Relaxed structures from a DFT study of C at the Σ7 (321)[-111] symmetric tilt grain boundary in fcc Cu

They can include metastable forms and reference structures, such as a clean host or a free molecule. Learned potentials proposed many of the starting structures, and made any amorphous part.

A slab (1 C and 199 Cu atoms), relaxed in r2SCAN with the first 32 atoms held:
200
Lattice="8.2576 -3.8621 0 8.2576 7.7243 0 0 0 36.37" pbc="T T F"
Cu 4.974 -0.899 16.291
Cu 11.168 -0.899 16.291
Cu 9.103 2.963 16.291
Cu 15.297 2.963 16.291
Cu 6.921 -2.365 17.173
Cu 4.856 1.497 17.173
Cu 11.05 1.497 17.173
Cu 8.985 5.359 17.173
Cu 0.884 0.216 17.443
Cu 7.078 0.216 17.443
Cu 5.014 4.078 17.443
Cu 11.207 4.078 17.443
Cu 2.869 -1.207 17.562
Cu 9.063 -1.207 17.562
Cu 6.998 2.655 17.562
Cu 13.192 2.655 17.562
Cu 5.237 -0.889 18.631
Cu 11.431 -0.889 18.631
Cu 9.366 2.973 18.631
Cu 15.559 2.973 18.631
Cu 3.312 0.571 19.028
Cu 9.506 0.571 19.028
Cu 7.441 4.433 19.028
Cu 13.635 4.433 19.028
Cu 9.502 -2.153 19.629
Cu 7.438 1.709 19.629
Cu 13.631 1.709 19.629
Cu 11.566 5.571 19.629
Cu 7.442 -0.772 19.793
Cu 5.377 3.09 19.793
Cu 11.571 3.09 19.793
Cu 9.506 6.952 19.793
Cu 9.114 -2.841 6.509
Cu 7.05 1.021 6.507
Cu 13.243 1.02 6.508
Cu 11.178 4.883 6.509
Cu 2.888 -0.374 6.902
Cu 9.081 -0.374 6.901
Cu 7.016 3.488 6.9
Cu 13.21 3.488 6.901
Cu 4.952 -1.746 7.311
Cu 2.888 2.117 7.311
Cu 9.081 2.116 7.311
Cu 7.016 5.978 7.311
Cu 7.005 -3.139 7.755
Cu 4.941 0.723 7.754
Cu 11.134 0.723 7.755
Cu 9.069 4.585 7.755
Cu 6.992 -0.69 8.222
Cu 4.928 3.172 8.222
Cu 11.121 3.171 8.222
Cu 9.056 7.034 8.222
Cu 9.063 -2.031 8.763
Cu 6.998 1.83 8.762
Cu 13.191 1.83 8.763
Cu 11.127 5.692 8.763
Cu 2.887 0.46 9.226
Cu 9.081 0.459 9.226
Cu 7.016 4.321 9.226
Cu 13.209 4.321 9.226
Cu 4.957 -0.92 9.696
Cu 11.151 -0.919 9.696
Cu 9.086 2.942 9.695
Cu 15.279 2.943 9.696
Cu 7.018 -2.303 10.171
Cu 4.954 1.559 10.172
Cu 11.147 1.559 10.172
Cu 9.082 5.421 10.173
Cu 0.829 0.166 10.643
Cu 7.022 0.166 10.642
Cu 4.958 4.028 10.643
Cu 11.151 4.028 10.643
Cu 2.897 -1.209 11.13
Cu 9.09 -1.209 11.13
Cu 7.026 2.653 11.13
Cu 13.219 2.653 11.13
Cu 2.897 1.278 11.598
Cu 9.09 1.278 11.598
Cu 7.026 5.14 11.597
Cu 13.219 5.14 11.598
Cu 4.96 -0.094 12.081
Cu 11.154 -0.094 12.081
Cu 9.089 3.768 12.08
Cu 15.282 3.769 12.08
Cu 7.032 -1.478 12.573
Cu 4.968 2.384 12.573
Cu 11.161 2.384 12.573
Cu 9.097 6.246 12.574
Cu 9.091 -2.877 13.034
Cu 7.027 0.985 13.033
Cu 13.22 0.985 13.034
Cu 11.156 4.847 13.034
Cu 2.897 -0.373 13.523
Cu 9.09 -0.372 13.523
Cu 7.026 3.49 13.522
Cu 13.219 3.489 13.524
Cu 4.971 -1.743 13.962
Cu 2.907 2.119 13.963
Cu 9.1 2.119 13.963
Cu 7.036 5.981 13.962
Cu 7.026 -3.117 14.481
Cu 4.962 0.744 14.481
Cu 11.155 0.745 14.481
Cu 9.091 4.606 14.481
Cu 7.052 -0.683 15.02
Cu 4.988 3.179 15.02
Cu 11.181 3.179 15.02
Cu 9.117 7.041 15.021
Cu 9.081 -2.076 15.37
Cu 7.017 1.786 15.37
Cu 13.211 1.786 15.371
Cu 11.146 5.648 15.37
Cu 2.907 0.519 15.898
Cu 9.1 0.519 15.898
Cu 7.036 4.38 15.895
Cu 13.229 4.381 15.898
Cu 7.443 -3.174 20.478
Cu 5.379 0.688 20.477
Cu 11.573 0.686 20.474
Cu 9.508 4.549 20.474
Cu 5.397 -1.772 20.979
Cu 3.332 2.088 20.978
Cu 9.526 2.086 20.982
Cu 7.461 5.95 20.98
Cu 3.297 -0.413 21.386
Cu 9.492 -0.413 21.391
Cu 7.428 3.449 21.388
Cu 13.62 3.449 21.387
Cu 1.249 0.925 21.918
Cu 7.442 0.922 21.916
Cu 5.376 4.785 21.917
Cu 11.569 4.784 21.919
Cu 7.453 -1.523 22.35
Cu 5.385 2.34 22.348
Cu 11.58 2.337 22.344
Cu 9.514 6.199 22.348
Cu 5.37 -0.141 22.867
Cu 11.562 -0.142 22.866
Cu 9.497 3.72 22.866
Cu 15.691 3.719 22.867
Cu 3.314 1.232 23.331
Cu 9.508 1.232 23.341
Cu 7.44 5.092 23.333
Cu 13.633 5.092 23.33
Cu 3.307 -1.25 23.788
Cu 9.504 -1.251 23.802
Cu 7.433 2.608 23.79
Cu 13.628 2.608 23.79
Cu 1.248 0.123 24.29
Cu 7.441 0.121 24.295
Cu 5.373 3.983 24.29
Cu 11.566 3.976 24.29
Cu 7.441 -2.352 24.76
Cu 5.373 1.513 24.76
Cu 11.569 1.508 24.765
Cu 9.503 5.371 24.758
Cu 5.374 -0.98 25.238
Cu 7.439 6.742 25.24
Cu 3.309 2.889 25.251
Cu 9.496 2.881 25.252
Cu 3.309 0.399 25.719
Cu 9.495 0.393 25.727
Cu 7.432 4.253 25.716
Cu 13.634 4.252 25.714
Cu 9.498 -2.074 26.206
Cu 7.426 1.787 26.19
Cu 13.623 1.773 26.193
Cu 11.559 5.644 26.175
Cu 7.443 -0.707 26.686
Cu 5.353 3.164 26.681
Cu 11.568 3.173 26.68
Cu 9.503 7.024 26.67
Cu 7.445 -3.184 27.132
Cu 5.371 0.674 27.134
Cu 9.494 4.545 27.133
Cu 11.544 0.695 27.163
Cu 5.34 -1.818 27.594
Cu 3.289 2.031 27.617
Cu 7.419 5.915 27.602
Cu 9.437 2.055 27.659
Cu 3.272 -0.469 28.122
Cu 7.395 3.406 28.121
Cu 13.625 3.405 28.122
Cu 9.452 -0.475 28.234
Cu 1.222 0.937 28.619
Cu 7.407 0.932 28.594
Cu 5.388 4.805 28.621
Cu 11.554 4.833 28.603
Cu 7.393 -1.569 29.041
C 10.396 1.021 28.965
Cu 5.403 2.302 29.075
Cu 11.633 2.424 29.135
Cu 9.504 6.207 29.066
Cu 9.506 3.744 29.448
Cu 5.365 -0.187 29.459
Cu 11.661 -0.242 29.541
Cu 15.684 3.691 29.473
Cu 3.356 1.189 29.876
Cu 7.479 5.093 29.862
Cu 13.63 5.063 29.865

A slab (1 C and 200 Cu atoms), relaxed in r2SCAN with the first 32 atoms held:
201
Lattice="8.2576 -3.8621 0 8.2576 7.7243 0 0 0 36.37" pbc="T T F"
Cu 4.974 -0.899 16.291
Cu 11.168 -0.899 16.291
Cu 9.103 2.963 16.291
Cu 15.297 2.963 16.291
Cu 6.921 -2.365 17.173
Cu 4.856 1.497 17.173
Cu 11.05 1.497 17.173
Cu 8.985 5.359 17.173
Cu 0.884 0.216 17.443
Cu 7.078 0.216 17.443
Cu 5.014 4.078 17.443
Cu 11.207 4.078 17.443
Cu 2.869 -1.207 17.562
Cu 9.063 -1.207 17.562
Cu 6.998 2.655 17.562
Cu 13.192 2.655 17.562
Cu 5.237 -0.889 18.631
Cu 11.431 -0.889 18.631
Cu 9.366 2.973 18.631
Cu 15.559 2.973 18.631
Cu 3.312 0.571 19.028
Cu 9.506 0.571 19.028
Cu 7.441 4.433 19.028
Cu 13.635 4.433 19.028
Cu 9.502 -2.153 19.629
Cu 7.438 1.709 19.629
Cu 13.631 1.709 19.629
Cu 11.566 5.571 19.629
Cu 7.442 -0.772 19.793
Cu 5.377 3.09 19.793
Cu 11.571 3.09 19.793
Cu 9.506 6.952 19.793
Cu 13.123 1.12 6.444
Cu 9.116 -2.867 6.5
Cu 7.201 1.101 6.521
Cu 11.109 4.508 6.491
C 11.509 2.435 6.675
Cu 2.857 -0.481 6.877
Cu 9.1 -0.393 6.881
Cu 7.021 3.529 6.877
Cu 13.225 3.467 6.908
Cu 9.375 2.263 6.982
Cu 4.906 -1.798 7.3
Cu 2.896 2.075 7.3
Cu 7.004 5.977 7.308
Cu 6.999 -3.139 7.744
Cu 4.961 0.701 7.694
Cu 11.135 0.723 7.715
Cu 9.034 4.621 7.785
Cu 6.989 -0.685 8.177
Cu 4.939 3.175 8.166
Cu 9.052 7.04 8.232
Cu 11.149 3.173 8.473
Cu 9.068 -2.022 8.746
Cu 7.021 1.85 8.735
Cu 11.124 5.663 8.741
Cu 13.227 1.796 8.824
Cu 2.897 0.439 9.191
Cu 9.078 0.49 9.177
Cu 7.009 4.311 9.225
Cu 13.233 4.325 9.251
Cu 4.965 -0.919 9.668
Cu 11.154 -0.914 9.656
Cu 9.062 2.938 9.71
Cu 15.288 2.944 9.698
Cu 4.96 1.554 10.129
Cu 7.03 -2.292 10.164
Cu 11.137 1.518 10.229
Cu 9.087 5.418 10.179
Cu 0.84 0.175 10.633
Cu 7.028 0.17 10.615
Cu 4.955 4.002 10.651
Cu 11.145 4.045 10.718
Cu 2.908 -1.202 11.119
Cu 9.097 -1.197 11.111
Cu 7.017 2.645 11.127
Cu 13.217 2.653 11.158
Cu 2.907 1.283 11.57
Cu 9.081 1.273 11.602
Cu 7.02 5.139 11.592
Cu 13.228 5.15 11.6
Cu 4.969 -0.09 12.063
Cu 11.152 -0.112 12.091
Cu 9.077 3.766 12.1
Cu 15.287 3.773 12.078
Cu 7.042 -1.472 12.566
Cu 4.966 2.371 12.569
Cu 11.156 2.378 12.597
Cu 9.102 6.25 12.567
Cu 9.101 -2.871 13.021
Cu 7.026 0.981 13.028
Cu 13.215 0.976 13.04
Cu 11.157 4.859 13.058
Cu 2.904 -0.369 13.511
Cu 9.091 -0.375 13.523
Cu 7.017 3.486 13.52
Cu 13.219 3.494 13.532
Cu 4.977 -1.738 13.958
Cu 2.91 2.112 13.961
Cu 9.092 2.116 13.97
Cu 7.033 5.98 13.956
Cu 7.032 -3.116 14.476
Cu 4.963 0.741 14.479
Cu 11.152 0.741 14.49
Cu 9.088 4.611 14.486
Cu 7.054 -0.683 15.021
Cu 4.987 3.175 15.025
Cu 11.181 3.181 15.027
Cu 9.117 7.045 15.011
Cu 9.084 -2.075 15.369
Cu 7.014 1.784 15.372
Cu 13.212 1.785 15.372
Cu 11.146 5.656 15.377
Cu 2.908 0.519 15.896
Cu 9.099 0.519 15.901
Cu 7.036 4.38 15.897
Cu 13.232 4.385 15.9
Cu 7.445 -3.176 20.478
Cu 5.38 0.687 20.477
Cu 11.573 0.686 20.478
Cu 9.509 4.548 20.48
Cu 5.398 -1.774 20.98
Cu 3.333 2.089 20.979
Cu 9.526 2.088 20.981
Cu 7.462 5.95 20.98
Cu 3.298 -0.412 21.387
Cu 9.491 -0.412 21.389
Cu 7.427 3.45 21.388
Cu 13.62 3.45 21.388
Cu 1.249 0.927 21.918
Cu 7.442 0.926 21.917
Cu 5.378 4.787 21.916
Cu 11.571 4.788 21.916
Cu 7.452 -1.521 22.347
Cu 5.387 2.34 22.348
Cu 11.58 2.34 22.347
Cu 9.516 6.204 22.348
Cu 5.369 -0.14 22.867
Cu 11.562 -0.141 22.867
Cu 9.498 3.721 22.867
Cu 15.691 3.722 22.866
Cu 3.313 1.233 23.334
Cu 9.506 1.232 23.336
Cu 7.441 5.094 23.335
Cu 13.635 5.095 23.335
Cu 3.307 -1.25 23.792
Cu 9.5 -1.249 23.794
Cu 7.436 2.612 23.793
Cu 13.629 2.612 23.792
Cu 1.244 0.124 24.29
Cu 7.438 0.122 24.29
Cu 5.374 3.985 24.289
Cu 11.567 3.985 24.288
Cu 7.438 -2.35 24.762
Cu 5.374 1.511 24.763
Cu 11.566 1.511 24.762
Cu 9.502 5.374 24.762
Cu 5.37 -0.977 25.246
Cu 3.306 2.885 25.246
Cu 9.499 2.885 25.247
Cu 7.435 6.747 25.246
Cu 3.305 0.395 25.722
Cu 9.499 0.396 25.725
Cu 7.434 4.258 25.723
Cu 13.627 4.257 25.723
Cu 9.493 -2.076 26.192
Cu 7.429 1.785 26.192
Cu 13.621 1.785 26.191
Cu 11.557 5.647 26.191
Cu 7.433 -0.692 26.677
Cu 5.369 3.17 26.676
Cu 11.562 3.17 26.676
Cu 9.497 7.032 26.676
Cu 7.427 -3.172 27.14
Cu 5.363 0.69 27.141
Cu 11.556 0.691 27.141
Cu 9.491 4.553 27.141
Cu 5.343 -1.805 27.607
Cu 3.279 2.058 27.606
Cu 9.472 2.058 27.608
Cu 7.408 5.92 27.607
Cu 3.272 -0.462 28.143
Cu 9.466 -0.462 28.145
Cu 7.401 3.401 28.144
Cu 13.594 3.401 28.143
Cu 1.22 0.951 28.613
Cu 7.414 0.951 28.613
Cu 5.35 4.814 28.613
Cu 11.543 4.814 28.613
Cu 7.426 -1.518 29.061
Cu 5.362 2.345 29.061
Cu 11.555 2.345 29.061
Cu 9.491 6.207 29.062
Cu 5.359 -0.147 29.465
Cu 11.552 -0.147 29.465
Cu 9.488 3.716 29.466
Cu 15.681 3.715 29.466
Cu 3.328 1.247 29.86
Cu 9.522 1.247 29.863
Cu 7.458 5.109 29.862
Cu 13.651 5.108 29.862

A slab (1 C and 199 Cu atoms), relaxed in r2SCAN with the first 32 atoms held:
200
Lattice="8.2576 -3.8621 0 8.2576 7.7243 0 0 0 36.37" pbc="T T F"
Cu 4.974 -0.899 16.291
Cu 11.168 -0.899 16.291
Cu 9.103 2.963 16.291
Cu 15.297 2.963 16.291
Cu 6.921 -2.365 17.173
Cu 4.856 1.497 17.173
Cu 11.05 1.497 17.173
Cu 8.985 5.359 17.173
Cu 0.884 0.216 17.443
Cu 7.078 0.216 17.443
Cu 5.014 4.078 17.443
Cu 11.207 4.078 17.443
Cu 2.869 -1.207 17.562
Cu 9.063 -1.207 17.562
Cu 6.998 2.655 17.562
Cu 13.192 2.655 17.562
Cu 5.237 -0.889 18.631
Cu 11.431 -0.889 18.631
Cu 9.366 2.973 18.631
Cu 15.559 2.973 18.631
Cu 3.312 0.571 19.028
Cu 9.506 0.571 19.028
Cu 7.441 4.433 19.028
Cu 13.635 4.433 19.028
Cu 9.502 -2.153 19.629
Cu 7.438 1.709 19.629
Cu 13.631 1.709 19.629
Cu 11.566 5.571 19.629
Cu 7.442 -0.772 19.793
Cu 5.377 3.09 19.793
Cu 11.571 3.09 19.793
Cu 9.506 6.952 19.793
Cu 9.113 -2.841 6.509
Cu 7.049 1.022 6.508
Cu 13.242 1.021 6.507
Cu 11.178 4.883 6.507
Cu 2.887 -0.374 6.901
Cu 9.08 -0.374 6.901
Cu 7.015 3.488 6.9
Cu 13.209 3.488 6.9
Cu 4.952 -1.746 7.31
Cu 2.887 2.117 7.31
Cu 9.081 2.117 7.31
Cu 7.016 5.979 7.31
Cu 7.004 -3.139 7.754
Cu 4.94 0.723 7.754
Cu 11.133 0.723 7.754
Cu 9.069 4.585 7.754
Cu 6.991 -0.69 8.221
Cu 4.927 3.172 8.221
Cu 11.12 3.172 8.221
Cu 9.056 7.034 8.222
Cu 9.062 -2.031 8.762
Cu 6.997 1.831 8.762
Cu 13.191 1.83 8.762
Cu 11.126 5.692 8.762
Cu 2.887 0.46 9.226
Cu 9.08 0.46 9.225
Cu 7.015 4.322 9.225
Cu 13.209 4.322 9.226
Cu 4.957 -0.92 9.695
Cu 11.15 -0.919 9.695
Cu 9.085 2.943 9.695
Cu 15.278 2.942 9.695
Cu 7.018 -2.303 10.172
Cu 4.953 1.559 10.171
Cu 11.147 1.559 10.172
Cu 9.082 5.421 10.172
Cu 0.828 0.166 10.643
Cu 7.022 0.165 10.642
Cu 4.957 4.027 10.642
Cu 11.151 4.028 10.642
Cu 2.897 -1.209 11.129
Cu 9.089 -1.209 11.129
Cu 7.025 2.653 11.129
Cu 13.218 2.653 11.129
Cu 2.896 1.278 11.597
Cu 9.09 1.278 11.598
Cu 7.025 5.14 11.597
Cu 13.219 5.14 11.598
Cu 4.96 -0.094 12.08
Cu 11.153 -0.094 12.08
Cu 9.089 3.768 12.081
Cu 15.282 3.768 12.081
Cu 7.032 -1.479 12.573
Cu 4.967 2.384 12.573
Cu 11.161 2.384 12.573
Cu 9.097 6.246 12.572
Cu 9.09 -2.876 13.033
Cu 7.026 0.985 13.033
Cu 13.22 0.985 13.033
Cu 11.155 4.847 13.033
Cu 2.896 -0.373 13.522
Cu 9.09 -0.373 13.523
Cu 7.025 3.489 13.523
Cu 13.218 3.489 13.523
Cu 4.97 -1.743 13.963
Cu 2.906 2.119 13.963
Cu 9.1 2.119 13.964
Cu 7.035 5.981 13.963
Cu 7.026 -3.118 14.481
Cu 4.962 0.744 14.481
Cu 11.156 0.744 14.481
Cu 9.091 4.606 14.48
Cu 7.052 -0.684 15.019
Cu 4.987 3.178 15.021
Cu 11.181 3.178 15.021
Cu 9.116 7.041 15.018
Cu 9.081 -2.077 15.37
Cu 7.017 1.785 15.37
Cu 13.211 1.785 15.371
Cu 11.145 5.648 15.37
Cu 2.907 0.518 15.897
Cu 9.101 0.518 15.898
Cu 7.037 4.38 15.896
Cu 13.229 4.38 15.897
Cu 7.443 -3.177 20.48
Cu 5.38 0.687 20.478
Cu 11.573 0.689 20.474
Cu 9.51 4.547 20.479
Cu 5.396 -1.775 20.977
Cu 3.331 2.091 20.976
Cu 9.528 2.09 20.982
Cu 7.463 5.95 20.98
Cu 3.297 -0.413 21.389
Cu 9.491 -0.41 21.39
Cu 7.427 3.45 21.391
Cu 13.62 3.449 21.392
Cu 1.247 0.924 21.914
Cu 7.445 0.927 21.92
Cu 5.377 4.789 21.915
Cu 11.571 4.785 21.919
Cu 7.451 -1.524 22.345
Cu 5.389 2.339 22.345
Cu 9.514 6.202 22.346
Cu 11.582 2.341 22.351
Cu 5.369 -0.147 22.862
Cu 11.563 -0.136 22.862
Cu 9.5 3.723 22.874
Cu 15.691 3.719 22.873
Cu 3.311 1.236 23.326
Cu 9.511 1.236 23.343
Cu 7.44 5.094 23.335
Cu 13.634 5.092 23.336
Cu 3.307 -1.254 23.792
Cu 9.498 -1.246 23.788
Cu 7.439 2.614 23.803
Cu 13.632 2.61 23.799
Cu 1.245 0.125 24.281
Cu 7.439 0.121 24.289
Cu 5.375 3.987 24.28
Cu 11.57 3.981 24.303
Cu 5.376 1.505 24.745
Cu 7.439 -2.35 24.761
Cu 11.572 1.52 24.775
Cu 9.502 5.379 24.765
Cu 5.377 -0.985 25.245
Cu 3.303 2.892 25.23
Cu 9.495 2.883 25.253
Cu 7.437 6.744 25.25
Cu 3.304 0.403 25.702
Cu 9.495 0.409 25.731
Cu 13.627 4.244 25.737
Cu 7.433 4.266 25.73
Cu 9.494 -2.068 26.174
Cu 7.434 1.785 26.202
Cu 13.618 1.778 26.201
Cu 11.569 5.661 26.191
Cu 5.363 3.146 26.646
Cu 7.441 -0.688 26.678
Cu 11.567 3.172 26.721
Cu 9.495 7.046 26.676
Cu 7.432 -3.168 27.134
Cu 5.353 0.678 27.122
Cu 11.539 0.658 27.147
Cu 9.485 4.577 27.149
Cu 5.352 -1.815 27.619
Cu 3.273 2.046 27.592
Cu 7.417 5.928 27.619
Cu 9.43 1.999 27.729
Cu 3.264 -0.43 28.111
Cu 9.464 -0.425 28.148
Cu 7.345 3.41 28.157
Cu 13.648 3.384 28.198
C 10.508 3.425 28.44
Cu 7.375 0.94 28.589
Cu 1.225 1.016 28.601
Cu 5.344 4.731 28.578
Cu 11.597 4.942 28.746
Cu 7.43 -1.488 29.045
Cu 5.35 2.283 29.064
Cu 9.451 6.335 29.117
Cu 11.696 2.177 29.158
Cu 11.579 -0.244 29.448
Cu 5.328 -0.18 29.464
Cu 15.712 3.813 29.486
Cu 9.174 3.965 29.628
Cu 3.307 1.191 29.878
Cu 13.713 5.128 29.916
Cu 7.233 5.305 29.921

A slab (1 C and 200 Cu atoms), relaxed in r2SCAN with the first 32 atoms held:
201
Lattice="8.2576 -3.8621 0 8.2576 7.7243 0 0 0 36.37" pbc="T T F"
Cu 4.974 -0.899 16.291
Cu 11.168 -0.899 16.291
Cu 9.103 2.963 16.291
Cu 15.297 2.963 16.291
Cu 6.921 -2.365 17.173
Cu 4.856 1.497 17.173
Cu 11.05 1.497 17.173
Cu 8.985 5.359 17.173
Cu 0.884 0.216 17.443
Cu 7.078 0.216 17.443
Cu 5.014 4.078 17.443
Cu 11.207 4.078 17.443
Cu 2.869 -1.207 17.562
Cu 9.063 -1.207 17.562
Cu 6.998 2.655 17.562
Cu 13.192 2.655 17.562
Cu 5.237 -0.889 18.631
Cu 11.431 -0.889 18.631
Cu 9.366 2.973 18.631
Cu 15.559 2.973 18.631
Cu 3.312 0.571 19.028
Cu 9.506 0.571 19.028
Cu 7.441 4.433 19.028
Cu 13.635 4.433 19.028
Cu 9.502 -2.153 19.629
Cu 7.438 1.709 19.629
Cu 13.631 1.709 19.629
Cu 11.566 5.571 19.629
Cu 7.442 -0.772 19.793
Cu 5.377 3.09 19.793
Cu 11.571 3.09 19.793
Cu 9.506 6.952 19.793
Cu 9.113 -2.841 6.509
Cu 7.049 1.021 6.506
Cu 13.242 1.021 6.508
Cu 11.177 4.882 6.508
Cu 2.887 -0.374 6.901
Cu 9.081 -0.373 6.9
Cu 7.016 3.489 6.899
Cu 13.209 3.488 6.901
Cu 4.952 -1.746 7.31
Cu 2.887 2.117 7.31
Cu 9.081 2.117 7.309
Cu 7.016 5.979 7.309
Cu 7.004 -3.139 7.754
Cu 4.94 0.723 7.754
Cu 11.134 0.723 7.755
Cu 9.069 4.586 7.754
Cu 6.992 -0.69 8.22
Cu 4.927 3.172 8.222
Cu 11.12 3.172 8.222
Cu 9.056 7.034 8.222
Cu 9.062 -2.031 8.763
Cu 6.998 1.831 8.761
Cu 13.191 1.83 8.762
Cu 11.126 5.692 8.762
Cu 2.887 0.46 9.225
Cu 9.08 0.46 9.225
Cu 7.016 4.322 9.225
Cu 13.209 4.322 9.226
Cu 4.957 -0.919 9.694
Cu 11.15 -0.919 9.695
Cu 9.086 2.943 9.695
Cu 15.279 2.943 9.695
Cu 7.018 -2.303 10.171
Cu 4.954 1.559 10.171
Cu 11.147 1.559 10.173
Cu 9.082 5.421 10.172
Cu 0.829 0.166 10.643
Cu 7.023 0.166 10.641
Cu 4.958 4.028 10.643
Cu 11.151 4.028 10.642
Cu 2.897 -1.209 11.13
Cu 9.09 -1.209 11.13
Cu 7.026 2.653 11.129
Cu 13.219 2.653 11.129
Cu 2.897 1.278 11.597
Cu 9.09 1.278 11.598
Cu 7.026 5.14 11.597
Cu 13.219 5.14 11.598
Cu 4.961 -0.094 12.079
Cu 11.154 -0.094 12.081
Cu 9.089 3.768 12.081
Cu 15.282 3.769 12.079
Cu 7.032 -1.478 12.572
Cu 4.968 2.384 12.573
Cu 11.161 2.384 12.574
Cu 9.097 6.246 12.574
Cu 9.091 -2.877 13.034
Cu 7.027 0.985 13.033
Cu 13.22 0.985 13.033
Cu 11.156 4.847 13.033
Cu 2.897 -0.372 13.523
Cu 9.09 -0.373 13.523
Cu 7.025 3.49 13.522
Cu 13.219 3.49 13.523
Cu 4.971 -1.743 13.962
Cu 2.907 2.119 13.963
Cu 9.1 2.119 13.963
Cu 7.036 5.982 13.962
Cu 7.026 -3.118 14.479
Cu 4.962 0.744 14.481
Cu 11.155 0.745 14.481
Cu 9.092 4.606 14.482
Cu 7.052 -0.683 15.02
Cu 4.987 3.179 15.02
Cu 11.182 3.179 15.021
Cu 9.117 7.041 15.021
Cu 9.081 -2.076 15.371
Cu 7.017 1.786 15.37
Cu 13.211 1.786 15.37
Cu 11.147 5.648 15.37
Cu 2.908 0.519 15.898
Cu 9.101 0.519 15.898
Cu 7.036 4.38 15.896
Cu 13.23 4.38 15.896
Cu 7.443 -3.175 20.472
Cu 5.378 0.689 20.476
Cu 11.574 0.688 20.476
Cu 9.509 4.549 20.48
Cu 5.394 -1.772 20.975
Cu 3.331 2.088 20.978
Cu 9.528 2.091 20.983
Cu 7.462 5.951 20.98
Cu 3.293 -0.414 21.39
Cu 9.492 -0.41 21.387
Cu 7.429 3.453 21.392
Cu 13.62 3.451 21.384
Cu 1.247 0.918 21.912
Cu 7.442 0.929 21.912
Cu 5.38 4.79 21.92
Cu 11.568 4.783 21.921
Cu 7.45 -1.523 22.337
Cu 5.386 2.342 22.347
Cu 11.583 2.339 22.352
Cu 9.514 6.194 22.357
Cu 5.363 -0.14 22.861
Cu 11.565 -0.141 22.867
Cu 9.501 3.718 22.882
Cu 15.689 3.719 22.863
Cu 3.306 1.231 23.337
Cu 9.509 1.234 23.339
Cu 7.447 5.099 23.341
Cu 13.629 5.096 23.324
Cu 3.3 -1.256 23.794
Cu 9.499 -1.255 23.782
Cu 7.44 2.615 23.796
Cu 13.632 2.619 23.79
Cu 1.242 0.109 24.286
Cu 7.435 0.126 24.27
Cu 5.381 3.991 24.291
Cu 11.565 3.983 24.305
Cu 7.432 -2.35 24.742
Cu 5.371 1.519 24.751
Cu 11.571 1.517 24.763
Cu 9.503 5.36 24.79
Cu 5.354 -0.97 25.23
Cu 3.309 2.89 25.244
Cu 9.507 2.869 25.288
Cu 7.44 6.756 25.255
Cu 3.295 0.398 25.723
Cu 9.496 0.392 25.714
Cu 7.446 4.259 25.728
Cu 13.632 4.281 25.712
Cu 9.493 -2.1 26.156
Cu 7.439 1.784 26.187
Cu 13.636 1.799 26.187
Cu 11.549 5.652 26.205
Cu 7.399 -0.699 26.637
Cu 5.374 3.176 26.673
Cu 11.575 3.174 26.699
Cu 9.499 7.016 26.697
Cu 7.447 -3.145 27.147
Cu 5.32 0.705 27.123
Cu 11.577 0.698 27.127
Cu 9.497 4.505 27.203
Cu 5.34 -1.769 27.612
Cu 3.26 2.091 27.612
Cu 7.431 5.916 27.617
Cu 9.491 1.958 27.72
Cu 9.416 -0.53 28.037
Cu 7.398 3.397 28.127
Cu 13.669 3.455 28.092
Cu 3.256 -0.424 28.17
Cu 7.291 0.962 28.547
Cu 1.202 0.938 28.629
Cu 5.37 4.835 28.605
Cu 11.553 4.862 28.617
Cu 7.415 -1.485 29.123
Cu 5.285 2.412 29.054
Cu 11.754 2.481 29.126
Cu 9.5 6.167 29.088
Cu 5.312 -0.118 29.496
Cu 11.371 0.042 29.504
Cu 15.692 3.705 29.482
Cu 9.515 3.552 29.564
C 10.16 1.66 29.667
Cu 3.276 1.355 29.873
Cu 7.506 5.061 29.861
Cu 13.65 5.101 29.863
Cu 8.905 0.388 30.183
